Relaxed surfaces of Cr3VO6 (R-3)

Miller indices refer to the conventional cell with roughly a = 5.0 Å, c = 27.4 Å. A slab's termination, or an adsorbate's site, needn't be the most stable one. Unless it was free, the lattice is the bulk crystal's, which may come from another functional.

A (10-14) slab (24 Cr, 48 O and 8 V atoms), relaxed in r2SCAN+U with the first 24 atoms held:
80
Lattice="4.9797 0 0 0 21.6063 0 0 0 20.4685" pbc="T T F"
O 4.188 1.831 6.101
O 3.272 4.541 6.069
O 4.164 7.289 6.108
O 3.284 9.958 6.1
O 4.186 12.634 6.099
O 3.272 15.344 6.066
O 4.166 18.092 6.111
O 3.287 20.762 6.102
Cr 4.862 3.599 6.54
V 2.607 6.334 6.461
Cr 2.592 11.72 6.549
Cr 4.86 14.401 6.538
V 2.607 17.138 6.458
Cr 2.594 0.917 6.55
Cr 4.884 9.047 6.559
Cr 4.887 19.85 6.561
O 1.514 2.499 7.098
O 0.956 5.172 7.075
O 1.522 7.913 7.056
O 0.962 10.611 7.11
O 1.513 13.303 7.096
O 0.953 15.976 7.074
O 1.525 18.718 7.053
O 0.964 21.414 7.111
Cr 0.006 1.368 7.834
Cr 2.477 4.071 7.821
V 0.019 6.716 7.84
Cr 2.475 9.473 7.834
Cr 0.004 12.171 7.832
Cr 2.476 14.875 7.819
V 0.02 17.519 7.839
Cr 2.477 20.276 7.835
O 3.264 0.502 8.308
O 4.196 3.194 8.298
O 3.25 5.865 8.302
O 4.198 8.616 8.304
O 3.263 11.305 8.307
O 4.195 13.997 8.296
O 3.249 16.668 8.299
O 4.199 19.419 8.305
O 0.778 1.396 9.672
O 1.709 4.087 9.662
O 0.774 6.776 9.663
O 1.723 9.527 9.668
O 0.777 12.199 9.67
O 1.709 14.891 9.659
O 0.774 17.579 9.662
O 1.724 20.33 9.669
Cr 2.498 0.517 10.15
Cr 4.968 3.221 10.136
Cr 2.496 5.919 10.135
V 4.952 8.676 10.127
Cr 2.496 11.32 10.148
Cr 4.967 14.024 10.134
Cr 2.496 16.722 10.133
V 4.953 19.479 10.128
O 3.459 2.09 10.872
O 4.009 4.781 10.858
O 3.449 7.477 10.915
O 4.019 10.219 10.892
O 3.459 12.893 10.87
O 4.009 15.584 10.856
O 3.449 18.28 10.914
O 4.02 21.022 10.894
Cr 0.113 0.991 11.43
Cr 2.379 3.672 11.42
Cr 0.087 6.346 11.408
Cr 0.112 11.794 11.428
Cr 2.379 14.475 11.418
Cr 0.086 17.149 11.407
V 2.365 9.058 11.509
V 2.366 19.861 11.509
O 1.702 0.048 11.902
O 0.786 2.758 11.87
O 1.686 5.434 11.868
O 0.807 8.103 11.857
O 1.701 10.851 11.901
O 0.785 13.562 11.867
O 1.686 16.236 11.866
O 0.807 18.906 11.857
